Relaxed structures from a DFT study of a stack of amorphous Al2O3 between W(110) electrodes

They can include metastable forms and reference structures, such as a clean host or a free molecule. Learned potentials proposed many of the starting structures, and made any amorphous part.

A periodic cell (Al66O99W80), relaxed in r2SCAN:
245
Lattice="10.3903 0 0 -0.9665 10.9352 0 0.3801 0.9624 27.1778" pbc="T T T"
W 9.983 0.806 0.029
W 7.026 4.427 0.006
W 4.125 7.741 0.002
W 2.108 0.209 0.068
W 1.898 2.976 0.064
W 6.852 7.108 0.102
W 1.354 8.511 0.106
W 9.198 9.024 0.09
W 6.46 9.861 0.11
W 4.369 5.018 0.167
W 0.728 1.966 2.218
W 8.467 2.644 2.176
W 0.459 4.73 2.186
W 8.229 5.371 2.179
W 2.899 6.776 2.239
W 0.237 7.419 2.224
W 2.658 9.481 2.236
W 7.728 10.85 2.232
W 6.031 0.609 2.262
W 3.403 1.264 2.265
W 5.815 3.332 2.253
W 3.125 3.99 2.252
W 5.566 6.082 2.282
W 7.984 8.103 2.264
W 5.294 8.808 2.276
W -0.013 10.172 2.291
W 2.171 0.258 4.488
W 9.898 0.95 4.495
W 7.252 1.613 4.467
W 4.59 2.305 4.476
W 1.921 2.995 4.471
W 9.658 3.676 4.455
W 7.017 4.349 4.453
W 4.333 5.057 4.473
W 1.68 5.732 4.458
W 9.412 6.417 4.484
W 6.76 7.094 4.485
W 4.094 7.79 4.487
W 1.439 8.461 4.496
W 9.174 9.149 4.505
W 6.52 9.823 4.506
W 3.857 10.511 4.508
W 3.379 1.292 6.728
W 0.746 1.953 6.742
W 8.466 2.654 6.719
W 5.797 3.332 6.665
W 3.146 4.002 6.68
W 0.476 4.709 6.691
W 8.195 5.421 6.679
W 5.545 6.057 6.689
W 2.873 6.76 6.733
W 2.645 9.492 6.739
W 6.064 0.599 6.752
W 0.218 7.453 6.751
W 7.974 8.139 6.754
W 5.324 8.798 6.754
W 0.011 10.162 6.77
W 7.743 10.846 6.754
W 9.609 3.755 8.805
W 1.736 5.647 8.837
W 9.907 0.871 8.931
W 7.205 1.7 8.917
W 4.571 2.219 8.931
W 1.931 3.035 8.931
W 6.994 4.305 8.897
W 4.314 4.997 8.886
W 9.466 6.447 8.946
W 3.849 10.463 8.92
W 6.801 7.086 8.96
W 4.077 7.668 8.952
W 9.162 9.186 9.032
W 6.544 9.76 9.022
W 1.295 11.094 9.025
W 1.525 8.481 9.067
O 0.21 2.504 10.118
O 2.936 1.833 10.323
O 0.814 6.847 10.292
O 8.268 0.565 10.375
O 5.057 9.974 10.458
Al 5.678 3.48 11.116
Al 5.288 6.425 11.125
Al 8.115 4.968 11.175
Al 7.821 7.72 11.284
O 8.601 9.299 11.292
Al 6.119 0.471 11.599
Al 2.162 7.066 11.593
Al 1.994 10.075 11.632
Al 0.129 2.768 11.845
O 6.375 5.008 12.106
O 3.725 6.111 12.125
O 8.772 6.463 12.147
Al 8.042 10.773 12.118
Al 3.045 1.88 12.197
O 6.337 2.169 12.19
O 9.424 4.085 12.171
O 1.763 3.198 12.316
O 4.213 3.355 12.345
O 3.474 11.141 12.368
O 1.004 11.362 12.428
O 9.918 1.298 12.503
O 6.226 7.489 12.553
O 1.631 8.562 12.619
O 6.355 10.473 12.644
O 1.345 5.846 12.667
Al 2.776 4.641 12.829
Al 10.049 5.553 12.968
Al 5.931 9.004 13.487
Al 0.758 0.539 13.744
Al 5.356 2.626 13.687
Al 6.149 5.838 13.673
O 8.846 10.28 13.87
O 4.289 9.295 14.104
O 3.676 1.732 14.241
Al 0.912 8.542 14.284
Al 3.737 11.063 14.398
O 6.11 1.224 14.581
O 0.865 2.185 14.597
O 5.634 4.177 14.58
O 2.91 4.353 14.594
O 9.962 5.101 14.676
O 4.891 6.626 14.754
O 0.899 10.247 14.831
O 8.19 3.087 14.909
O 7.453 5.994 14.906
O 9.729 7.845 14.923
O 6.92 8.615 14.902
Al 9.923 3.337 15.051
Al 3.839 7.983 15.237
Al 8.558 9.22 15.223
O 2.115 7.718 15.277
Al 2.57 2.663 15.374
Al 7.462 1.561 15.743
Al 7.056 4.27 15.813
Al 4.152 4.959 15.837
Al 9.128 6.311 15.8
Al 6.291 7.245 15.993
O 3.367 10.586 16.186
O 9.213 1.284 16.397
Al 1.596 10.5 16.487
O 4.9 8.345 16.647
O 2.012 1.248 16.687
O 0.329 3.442 16.698
O 3.565 3.417 16.733
O 6.182 10.968 16.731
O 6.592 2.789 16.754
O 5.84 5.462 16.773
O 3.248 6.144 16.915
O 8.762 9.674 16.921
Al 1.702 7.201 17.045
Al 0.369 1.718 17.14
O 8.345 4.936 17.056
O 0.148 6.225 17.151
O 7.702 7.303 17.154
Al 4.795 10.033 17.212
O 1.285 8.997 17.343
Al 9.942 4.616 17.73
Al 7.734 11.059 17.746
Al 6.936 5.804 18.199
Al 8.483 8.517 18.312
Al 6.43 2.569 18.439
Al 3.393 3.108 18.445
O 10.343 0.885 18.665
Al 3.765 6.36 18.653
O 2.336 7.384 18.822
O 7.772 1.491 18.891
O 4.764 2.023 18.896
O 5.481 6.756 19.019
O 7.372 9.753 18.992
O 4.667 10.253 18.98
O 6.644 4.229 19.141
O 9.782 3.744 19.219
Al 1.415 8.899 19.2
O 1.822 10.749 19.153
O 1.914 2.588 19.288
O 3.53 4.69 19.27
O -0.347 8.338 19.316
O 7.96 6.977 19.609
Al 1.401 0.901 19.725
Al 3.549 11.377 19.775
Al 8.903 2.166 20.137
Al 6.28 10.475 20.242
Al 0.754 3.765 20.443
Al 9.576 7.065 20.449
Al 6.325 7.298 20.453
Al 6.515 4.15 20.903
O 0.118 5.565 20.906
O 10.387 2.338 21.148
Al 3.58 4.728 21.067
O 1.835 8.809 21.058
O 5.084 11.676 21.091
O 3.711 6.437 21.247
O 6.097 8.871 21.225
O 7.656 11.498 21.186
O 3.634 0.774 21.32
O 7.688 2.945 21.278
O 0.113 10.973 21.255
O 4.897 3.574 21.415
O 6.596 5.838 21.476
O 2.145 3.88 21.613
Al 1.634 10.369 21.913
Al 2.74 7.617 22.064
Al 4.753 1.891 22.158
O 9.482 7.517 22.16
Al 10.281 0.917 22.336
Al 7.407 1.367 22.363
Al -0.051 5.924 22.694
O 3.861 8.817 22.811
Al 7.173 6.079 23.121
Al 5.742 9.057 23.064
O 8.66 5.151 23.21
O 1.556 6.724 23.163
O 6.081 2.109 23.336
Al 2.078 3.244 23.3
O 6.381 10.694 23.412
O 1.167 1.686 23.48
O 8.921 1.901 23.47
O 7.191 7.851 23.462
Al 8.908 8.526 23.542
O 9.022 10.313 23.473
O 3.59 2.076 23.633
O 1.842 10.262 23.67
O 0.516 4.387 23.757
O 3.067 4.58 24.048
Al 9.211 3.647 24.074
O 5.761 5.712 24.075
Al 3.418 9.523 24.441
Al 7.742 11.081 24.506
Al 1.354 11.761 24.582
Al 1.795 5.686 24.671
Al 5.077 1.976 24.82
O 5.113 8.677 24.811
O 9.662 7.63 24.865
Al 4.547 4.724 25.063
O 4.003 11.118 25.06
Al 5.781 7.099 25.283
O 8.502 4.037 25.708
O 2.795 8.54 25.841
O 7.861 9.744 25.838
O 8.623 1.311 25.921
W 9.873 7.319 26.711
W 7.604 2.641 27.143
W 2.075 6.64 27.104
W 4.241 11.413 27.15
W 5.032 3.206 27.171
W 10.069 4.591 27.158
